Relaxed crystal structures

Tl2GeTe3 (Pnma), relaxed in r2SCAN+rVV10:
{"group": "Pnma", "cell": {"a": 8.357, "b": 21.627, "c": 8.59}, "sites": [["Tl", "8d", 0.8288, 0.1682, 0.0212], ["Tl", "8d", 0.7792, 0.008, 0.9539], ["Ge", "8d", 0.3324, 0.1675, -0.0114], ["Te", "4c", 0.5032, 0.25, 0.8288], ["Te", "4c", 0.1728, 0.25, 0.1587], ["Te", "8d", 0.4898, 0.09, 0.1646], ["Te", "8d", 0.1318, 0.109, 0.8122]]}

Tl4Ge2Te5 (P-1), relaxed in r2SCAN+rVV10:
{"group": "P-1", "cell": {"a": 8.346, "b": 9.995, "c": 11.001, "alpha": 67.9, "beta": 69.1, "gamma": 68.21}, "sites": [["Tl", "2i", 0.0028, 0.2606, 0.5141], ["Tl", "2i", 0.1948, 0.0256, 0.1083], ["Tl", "2i", 0.2023, 0.5711, 0.0968], ["Tl", "2i", 0.3968, 0.3559, 0.7072], ["Ge", "2i", 0.3909, 0.7729, 0.6397], ["Ge", "2i", 0.4275, 0.9242, 0.7541], ["Te", "2i", 0.1169, 0.6734, 0.7827], ["Te", "2i", 0.1372, 0.1309, 0.8033], ["Te", "2i", 0.2996, 0.9658, 0.4151], ["Te", "2i", 0.315, 0.4332, 0.4022], ["Te", "2i", 0.4715, 0.2561, 0.0304]]}

Tl4GeTe4 (P-421c), no spin, relaxed in r2SCAN+rVV10:
{"group": "P-42_1c", "cell": {"a": 9.192, "c": 7.857}, "sites": [["Ge", "2a", 0, 0, 0], ["Te", "8e", 0.1109, 0.2045, 0.1879], ["Tl", "8e", 0.4206, 0.167, 0.9753]]}

Tl4GeTe4 (P21), no spin, relaxed in r2SCAN+rVV10:
{"group": "P2_1", "cell": {"a": 8.208, "b": 9.039, "c": 8.504, "beta": 100.31}, "sites": [["Ge", "2a", 0.7005, 0, 0.7288], ["Te", "2a", 0.8418, 0.2309, 0.8784], ["Te", "2a", 0.6414, 0.7815, 0.9071], ["Te", "2a", 0.8943, 0.9059, 0.536], ["Te", "2a", 0.4193, 0.0997, 0.5703], ["Tl", "2a", 0.1667, 0.0282, 0.8437], ["Tl", "2a", 0.3052, 0.748, 0.6191], ["Tl", "2a", 0.9403, 0.5959, 0.7572], ["Tl", "2a", 0.4795, 0.4136, 0.7705]]}

Tl4GeTe3 (Cc), relaxed in r2SCAN+rVV10:
{"group": "Cc", "cell": {"a": 15.881, "b": 8.823, "c": 8.829, "beta": 124.62}, "sites": [["Ge", "4a", 0.027, 0.7597, 0.969], ["Te", "4a", 0.2361, 0.7481, 0.21], ["Te", "4a", 0.0053, 0.6065, 0.6643], ["Te", "4a", 0.0059, 0.9407, 0.3363], ["Tl", "4a", 0.1587, 0.3821, -0.0151], ["Tl", "4a", 0.8529, 0.3959, 0.6835], ["Tl", "4a", 0.17, 0.0957, 0.2881], ["Tl", "4a", 0.8397, 0.0963, 0.9602]]}

Tl2GeTe5 (I4/mcm), no spin, relaxed in r2SCAN+rVV10:
{"group": "I4/mcm", "cell": {"a": 8.334, "c": 14.952}, "sites": [["Tl", "4a", 0, 0, 0.25], ["Tl", "4c", 0, 0, 0], ["Ge", "4b", 0, 0.5, 0.25], ["Te", "4d", 0, 0.5, 0], ["Te", "16l", 0.1781, 0.6781, 0.1425]]}

Tl3GeTe3 (P-1), no spin, relaxed in r2SCAN+rVV10:
{"group": "P-1", "cell": {"a": 8.696, "b": 7.774, "c": 9.414, "alpha": 114.69, "beta": 122.99, "gamma": 74.12}, "sites": [["Ge", "2i", 0.1595, 0.0268, 0.1146], ["Te", "2i", 0.1709, 0.1399, 0.4221], ["Te", "2i", 0.356, 0.7217, 0.0451], ["Te", "2i", 0.2529, 0.2931, 0.0861], ["Tl", "2i", 0.4303, 0.7201, 0.4256], ["Tl", "2i", -0.0108, 0.5453, 0.2685], ["Tl", "2i", 0.7127, 0.0702, 0.2437]]}

Fr2GeTe5 (I4/mcm), no spin, relaxed in r2SCAN+rVV10:
{"group": "I4/mcm", "cell": {"a": 9.103, "c": 15.588}, "sites": [["Fr", "4a", 0, 0, 0.25], ["Fr", "4c", 0, 0, 0], ["Ge", "4b", 0, 0.5, 0.25], ["Te", "4d", 0, 0.5, 0], ["Te", "16l", 0.1588, 0.6588, 0.1444]]}
